Relaxed crystal structures

BiThTe (P4/nmm), relaxed in vdW-DF-cx:
{"group": "P4/nmm", "origin": 2, "cell": {"a": 4.485, "c": 9.097}, "sites": [["Bi", "2a", 0.75, 0.25, 0], ["Th", "2c", 0.25, 0.25, 0.2751], ["Te", "2c", 0.25, 0.25, 0.6336]]}

BiSb (I4mm), relaxed in vdW-DF-cx:
{"group": "I4mm", "cell": {"a": 3.172, "c": 12.275}, "sites": [["Bi", "2a", 0, 0, 0], ["Sb", "2a", 0, 0, 0.2433]]}

YBiTe2 (Cmcm), relaxed in vdW-DF-cx:
{"group": "Cmcm", "cell": {"a": 4.217, "b": 25.527, "c": 4.419}, "sites": [["Y", "4c", 0, 0.1719, 0.25], ["Te", "4c", 0, 0.2953, 0.25], ["Bi", "4c", 0, 0.9432, 0.25], ["Te", "4c", 0, 0.5788, 0.25]]}

ThBi2Te (Cmcm), relaxed in vdW-DF-cx:
{"group": "Cmcm", "cell": {"a": 4.413, "b": 26.179, "c": 4.412}, "sites": [["Th", "4c", 0, 0.1704, 0.25], ["Te", "4c", 0, 0.2953, 0.25], ["Bi", "4c", 0, 0.9326, 0.25], ["Bi", "4c", 0, 0.5729, 0.25]]}

BiSb (P4/mmm), relaxed in vdW-DF-cx:
{"group": "P4/mmm", "cell": {"a": 3.159, "c": 6.305}, "sites": [["Bi", "1a", 0, 0, 0], ["Sb", "1b", 0, 0, 0.5]]}

BiSb (Amm2), relaxed in vdW-DF-cx:
{"group": "Amm2", "cell": {"a": 4.373, "b": 3.256, "c": 8.73}, "sites": [["Bi", "2a", 0, 0, 0], ["Sb", "2b", 0.5, 0, 0.2327]]}

KBi2Te4 (P4/mmm), relaxed in vdW-DF-cx:
{"group": "P4/mmm", "cell": {"a": 4.502, "c": 11.613}, "sites": [["K", "1a", 0, 0, 0], ["Te", "4i", 0, 0.5, 0.2418], ["Bi", "1b", 0, 0, 0.5], ["Bi", "1d", 0.5, 0.5, 0.5]]}

ThBi4Te (P4/nmm), relaxed in vdW-DF-cx:
{"group": "P4/nmm", "origin": 2, "cell": {"a": 4.486, "c": 19.383}, "sites": [["Bi", "4f", 0.75, 0.25, 0.0803], ["Bi", "4f", 0.75, 0.25, 0.2621], ["Th", "2c", 0.25, 0.25, 0.3952], ["Te", "2c", 0.25, 0.25, 0.5621]]}

ThBi4Te (P4/nmm), relaxed in vdW-DF-cx:
{"group": "P4/nmm", "origin": 2, "cell": {"a": 4.456, "c": 19.303}, "sites": [["Bi", "2c", 0.25, 0.25, 0.0977], ["Bi", "2c", 0.25, 0.25, 0.9378], ["Bi", "4f", 0.75, 0.25, 0.2595], ["Th", "2c", 0.25, 0.25, 0.3933], ["Te", "2c", 0.25, 0.25, 0.5621]]}

ThBi3Te (P4/nmm), relaxed in vdW-DF-cx:
{"group": "P4/nmm", "origin": 2, "cell": {"a": 4.425, "c": 16.239}, "sites": [["Bi", "2c", 0.25, 0.25, 0.0351], ["Bi", "4f", 0.75, 0.25, 0.2146], ["Th", "2c", 0.25, 0.25, 0.3744], ["Te", "2c", 0.25, 0.25, 0.5753]]}

TlBiTe2 (R-3m), relaxed in vdW-DF-cx:
{"group": "R-3m", "cell": {"a": 4.512, "c": 23.255}, "sites": [["Tl", "3a", 0, 0, 0], ["Bi", "3b", 0, 0, 0.5], ["Te", "6c", 0, 0, 0.2429]]}
